Relaxed point defects in Lu2NiGe6 (C2/m)

Each is one defect in a periodic cell, named by the atoms that it adds and removes. Nearby atoms may have rearranged, and its site needn't be the most stable one. Unless it was free, the lattice is the bulk crystal's, which may come from another functional.

One interstitial H atom (Ge12HLu4Ni2), relaxed in r2SCAN with the lattice free:
19
Lattice="-3.9221 -3.997 0.0033 -3.9245 3.9994 -0.0033 9.7996 0.0056 -10.5162" pbc="T T T"
Ge 3.046 0.05 -9.802
Ge 6.868 0.054 -9.599
Lu 4.957 -1.95 -8.815
Lu 4.957 2.079 -8.789
Ni 2.998 0.064 -7.502
Ge 3 -2.092 -6.48
Ge 0.867 0.066 -6.49
Ge 5.129 0.068 -6.487
Ge 2.998 2.223 -6.485
Ge -0.926 -2.077 -3.989
Ge -3.05 0.082 -3.99
Ge 1.201 0.076 -3.99
Ge -0.924 2.234 -4.003
Ni -0.924 0.067 -2.957
Lu -2.979 -1.93 -1.66
Lu -2.799 2.093 -1.671
Ge -4.814 0.231 -0.89
Ge -0.957 -0.08 -0.675
H -4.864 -2.098 -0.511
